Relaxed crystal structures

CsPdCl3 (Pm-3m), no spin, relaxed in r2SCAN+rVV10:
{"group": "Pm-3m", "cell": {"a": 4.973}, "sites": [["Cs", "1a", 0, 0, 0], ["Pd", "1b", 0.5, 0.5, 0.5], ["Cl", "3c", 0, 0.5, 0.5]]}

CsPdCl3 (Ibam), relaxed in r2SCAN:
{"group": "Ibam", "cell": {"a": 13.814, "b": 10.631, "c": 8.66}, "sites": [["Cs", "8f", 0.3242, 0, 0.25], ["Pd", "8j", 0.0513, 0.146, 0], ["Cl", "8j", 0.1052, 0.9381, 0], ["Cl", "8j", 0.9944, 0.3477, 0], ["Cl", "8j", 0.2072, 0.2195, 0]]}

Cs4Pd3Se2Br6 (C2/m), relaxed in r2SCAN+rVV10:
{"group": "C2/m", "cell": {"a": 13.215, "b": 21.946, "c": 8.379, "beta": 121.21}, "sites": [["Cs", "4i", -0.0206, 0, 0.2129], ["Cs", "4i", 0.5926, 0, 0.3709], ["Cs", "8j", 0.3218, 0.2439, 0.3021], ["Pd", "4g", 0, 0.2567, 0], ["Pd", "8j", 0.3643, 0.1186, -0.0429], ["Se", "8j", 0.0463, 0.3415, 0.2101], ["Br", "8j", 0.0475, 0.1798, 0.2463], ["Br", "8j", 0.2935, 0.086, 0.1711], ["Br", "8j", 0.1842, 0.0878, 0.6564]]}

CsPdSe2 (C2/m), relaxed in r2SCAN+rVV10:
{"group": "C2/m", "cell": {"a": 6.476, "b": 14.499, "c": 10.592, "beta": 98.78}, "sites": [["Cs", "8j", 0.8133, 0.1496, 0.2629], ["Pd", "2a", 0, 0, 0], ["Pd", "2b", 0, 0.5, 0], ["Pd", "4i", 0.3277, 0, 0.2679], ["Se", "8j", 0.2719, 0.1119, 0.0885], ["Se", "8j", 0.3458, 0.1245, 0.425]]}

CsPdTe2 (C2/m), relaxed in r2SCAN+rVV10:
{"group": "C2/m", "cell": {"a": 6.86, "b": 14.962, "c": 11.406, "beta": 97.11}, "sites": [["Cs", "8j", 0.8045, 0.1399, 0.2605], ["Pd", "2a", 0, 0, 0], ["Pd", "2b", 0, 0.5, 0], ["Pd", "4i", 0.3231, 0, 0.2636], ["Te", "8j", 0.2682, 0.116, 0.0879], ["Te", "8j", 0.3352, 0.13, 0.4185]]}

Cs6Pd5Se12 (P-1), relaxed in r2SCAN+rVV10:
{"group": "P-1", "cell": {"a": 10.567, "b": 10.061, "c": 8.196, "alpha": 79.05, "beta": 68.48, "gamma": 105.07}, "sites": [["Cs", "2i", 0.0687, 0.7716, 0.3839], ["Cs", "2i", 0.2671, 0.8533, 0.7492], ["Cs", "2i", 0.3947, 0.4636, 0.2875], ["Pd", "1a", 0, 0, 0], ["Pd", "2i", 0.3247, 0.1278, -0.0221], ["Pd", "2i", 0.1396, 0.3438, -0.0489], ["Se", "2i", 0.089, 0.1253, 0.195], ["Se", "2i", 0.2256, 0.1976, 0.7553], ["Se", "2i", 0.3963, 0.074, 0.2274], ["Se", "2i", 0.5542, 0.144, 0.736], ["Se", "2i", 0.1062, 0.4979, 0.1541], ["Se", "2i", 0.1404, 0.5199, 0.6994]]}

CsPdTe2 (Cmce), relaxed in r2SCAN+rVV10:
{"group": "Cmce", "cell": {"a": 14.966, "b": 6.86, "c": 22.636}, "sites": [["Cs", "16g", 0.1399, 0.3536, 0.1197], ["Pd", "8f", 0, 0.6044, 0.2506], ["Pd", "8f", 0, 0.8715, 0.1182], ["Te", "16g", 0.1159, 0.8526, 0.206], ["Te", "16g", 0.13, 0.8519, 0.0407]]}

CsRbPd2Te4 (C2221), relaxed in r2SCAN+rVV10:
{"group": "C222_1", "cell": {"a": 14.735, "b": 6.777, "c": 22.474}, "sites": [["Cs", "8c", 0.3909, 0.3492, 0.1195], ["Rb", "8c", 0.1121, 0.3392, 0.1211], ["Pd", "8c", 0.2505, 0.5946, 0.2508], ["Pd", "8c", 0.2545, 0.8634, 0.1175], ["Te", "8c", 0.3704, 0.8443, 0.2073], ["Te", "8c", 0.1333, 0.8405, 0.2033], ["Te", "8c", 0.3894, 0.8498, 0.0411], ["Te", "8c", 0.1246, 0.8424, 0.0385]]}

CsKPd2Se4 (C2221), relaxed in r2SCAN+rVV10:
{"group": "C222_1", "cell": {"a": 14.037, "b": 6.379, "c": 20.558}, "sites": [["Cs", "8c", 0.405, 0.367, 0.1182], ["K", "8c", 0.1076, 0.3559, 0.1223], ["Pd", "8c", 0.2507, 0.6135, 0.2501], ["Pd", "8c", 0.2593, 0.8707, 0.1142], ["Se", "8c", 0.3702, 0.8651, 0.2088], ["Se", "8c", 0.1372, 0.861, 0.2005], ["Se", "8c", 0.3952, 0.8633, 0.0388], ["Se", "8c", 0.1373, 0.8429, 0.0303]]}

CsRbPd2Te4 (C2221), relaxed in r2SCAN:
{"group": "C222_1", "cell": {"a": 15.275, "b": 6.921, "c": 22.561}, "sites": [["Cs", "8c", 0.3944, 0.3531, 0.1193], ["Rb", "8c", 0.1111, 0.3431, 0.1189], ["Pd", "8c", 0.2504, 0.5968, 0.2506], ["Pd", "8c", 0.2553, 0.8708, 0.1183], ["Te", "8c", 0.3654, 0.8464, 0.2085], ["Te", "8c", 0.1388, 0.8427, 0.2039], ["Te", "8c", 0.3873, 0.8588, 0.0431], ["Te", "8c", 0.1266, 0.8542, 0.0416]]}

CsRbPd2Te4 (P2/c), relaxed in r2SCAN+rVV10:
{"group": "P2/c", "cell": {"a": 11.325, "b": 14.773, "c": 6.752, "beta": 96.31}, "sites": [["Cs", "4g", 0.2579, 0.3928, 0.0515], ["Rb", "4g", 0.2611, 0.1124, 0.0486], ["Pd", "2e", 0, 0.2397, 0.25], ["Pd", "2e", 0, 0.7605, 0.25], ["Pd", "4g", 0.2649, 0.2421, 0.5701], ["Te", "4g", 0.0876, 0.3588, 0.5173], ["Te", "4g", 0.0917, 0.122, 0.5163], ["Te", "4g", 0.4205, 0.3743, 0.5813], ["Te", "4g", 0.4198, 0.1105, 0.5813]]}

CsRbPd2Te4 (R-3m), relaxed in r2SCAN+rVV10:
{"group": "R-3m", "cell": {"a": 4.189, "c": 49.645}, "sites": [["Cs", "3a", 0, 0, 0], ["Rb", "3b", 0, 0, 0.5], ["Pd", "6c", 0, 0, 0.2483], ["Te", "6c", 0, 0, 0.1122], ["Te", "6c", 0, 0, 0.3913]]}
